Relaxed structures: Fm-3m NbC(100) on P63/mmc Ti2AlC(0001)

5 cells of NbC(100) on 6 of Ti2AlC(0001), with [011] along [11-20]; the film is strained by +0.2% and −3.5% in the plane and +0.7% along its normal. The learned potential PET-MAD placed the film on the substrate, for up to three pairs of terminations. DFT then relaxed up to 6 Å on each side of the interface, with the rest of the substrate held and the rest of the film rigid, and the same atoms of each slab alone.

The interface (12 Al, 42 C, 30 Nb and 24 Ti atoms), relaxed in r2SCAN+rVV10:
108
Lattice="3.052 0 0 0 15.8587 0 0 0 38.4" pbc="T T F"
Al 0.006 1.76 6.702
Al 1.532 4.403 6.702
Al 0.006 7.046 6.702
Al 1.532 9.689 6.702
Al 0.006 12.332 6.702
Al 1.532 14.976 6.702
Ti 1.527 0.881 8.935
Ti 0.001 3.524 8.935
Ti 1.527 6.167 8.935
Ti 0.001 8.81 8.935
Ti 1.527 11.453 8.935
Ti 0.001 14.096 8.935
C 0.001 -0.001 10.098
C 1.527 2.642 10.098
C 0.001 5.285 10.098
C 1.527 7.929 10.098
C 0.001 10.572 10.098
C 1.527 13.215 10.098
Ti 0.001 1.762 11.245
Ti 1.527 4.405 11.245
Ti 0.001 7.048 11.245
Ti 1.527 9.691 11.245
Ti 0.001 12.334 11.245
Ti 1.527 14.977 11.245
Al 1.526 0.881 13.494
Al 0 3.524 13.494
Al 1.526 6.167 13.494
Al 0 8.81 13.494
Al 1.526 11.453 13.494
Al 0 14.097 13.494
Ti 1.526 4.407 15.648
Ti 0 1.742 15.677
Ti 0 7.073 15.8
Ti 1.526 9.671 15.842
Ti 0 12.356 15.843
Ti 1.526 14.999 15.838
C 1.526 2.675 16.744
C 0 5.252 16.743
C 0 0.057 16.932
C 0 10.547 16.948
C 1.526 7.858 17.024
C 1.526 13.244 17.02
Ti 0 3.523 17.953
Ti 1.526 5.9 18.044
Ti 1.526 1.127 18.055
Ti 1.526 11.434 18.134
Ti 0 8.76 18.205
Ti 0 14.193 18.195
C 0 1.937 19.6
C 0 5.144 19.691
C 0 11.491 19.837
Nb 1.526 3.532 20.363
C 0 8.365 20.401
C 0 14.577 20.408
Nb 1.526 0.265 20.565
Nb 1.526 6.805 20.559
Nb 1.526 9.916 20.607
Nb 1.526 13.025 20.616
C 1.526 3.535 22.566
C 1.526 0.369 22.668
Nb 0 1.977 22.715
Nb 0 5.093 22.69
C 1.526 6.704 22.657
Nb 0 8.322 22.725
C 1.526 9.884 22.726
C 1.526 13.05 22.719
Nb 0 14.622 22.729
Nb 0 11.464 22.781
Nb 1.526 0.358 24.899
C 0 1.954 24.905
Nb 1.526 3.54 24.854
C 0 5.121 24.896
Nb 1.526 6.713 24.892
Nb 1.526 9.855 24.929
C 0 11.465 24.948
Nb 1.526 13.077 24.927
C 0 8.287 24.961
C 0 14.644 24.964
C 1.526 0.365 27.174
Nb 0 1.951 27.174
C 1.526 3.537 27.174
Nb 0 5.122 27.174
C 1.526 6.708 27.174
Nb 0 8.294 27.174
C 1.526 9.88 27.174
Nb 0 11.466 27.174
C 1.526 13.052 27.174
Nb 0 14.638 27.174
Nb 1.526 0.364 29.377
C 0 1.95 29.436
Nb 1.526 3.536 29.377
C 0 5.122 29.436
Nb 1.526 6.708 29.377
C 0 8.293 29.436
Nb 1.526 9.88 29.377
C 0 11.465 29.436
Nb 1.526 13.051 29.377
C 0 14.637 29.436
Nb 0.003 1.952 31.518
Nb 0.003 5.124 31.518
Nb 0.003 8.296 31.518
Nb 0.003 11.468 31.518
Nb 0.003 14.639 31.518
C 1.529 0.365 31.746
C 1.529 3.537 31.746
C 1.529 6.709 31.746
C 1.529 9.88 31.746
C 1.529 13.052 31.746

The strained slab of Fm-3m NbC(100) alone (30 C and 30 Nb atoms), relaxed in r2SCAN+rVV10:
60
Lattice="3.052 0 0 0 15.8587 0 0 0 25.6" pbc="T T F"
C 0.001 1.947 7.133
C 0.001 5.119 7.133
C 0.001 8.291 7.133
C 0.001 11.462 7.133
C 0.001 14.634 7.133
Nb 1.526 0.361 7.334
Nb 1.526 3.533 7.335
Nb 1.526 6.705 7.334
Nb 1.526 9.876 7.335
Nb 1.526 13.048 7.334
C 1.526 0.361 9.409
C 1.526 3.533 9.41
C 1.526 6.705 9.409
C 1.526 9.876 9.41
C 1.526 13.048 9.409
Nb 0 1.947 9.496
Nb 0 5.119 9.496
Nb 0 8.29 9.496
Nb 0 11.462 9.496
Nb 0 14.634 9.496
Nb 1.523 0.361 11.644
Nb 1.523 3.532 11.644
Nb 1.522 6.703 11.644
Nb 1.522 9.875 11.644
Nb 1.522 13.047 11.644
C 3.049 1.946 11.719
C 3.048 5.117 11.719
C 3.048 8.289 11.719
C 3.048 11.461 11.719
C 3.048 14.633 11.719
C 1.527 0.361 13.937
Nb 0.001 1.947 13.937
C 1.527 3.533 13.937
Nb 0.001 5.119 13.937
C 1.527 6.705 13.937
Nb 0.001 8.291 13.937
C 1.527 9.877 13.937
Nb 0.001 11.462 13.937
C 1.527 13.048 13.937
Nb 0.001 14.634 13.937
Nb 1.527 0.361 16.14
Nb 1.527 3.533 16.14
Nb 1.527 6.704 16.14
Nb 1.527 9.876 16.14
Nb 1.527 13.048 16.14
C 0.001 1.946 16.198
C 0.001 5.118 16.198
C 0.001 8.29 16.198
C 0.001 11.462 16.198
C 0.001 14.633 16.198
Nb 0.004 1.949 18.28
Nb 0.004 5.121 18.28
Nb 0.004 8.292 18.28
Nb 0.004 11.464 18.28
Nb 0.004 14.636 18.28
C 1.53 0.362 18.509
C 1.53 3.533 18.509
C 1.53 6.705 18.509
C 1.53 9.877 18.509
C 1.53 13.049 18.509
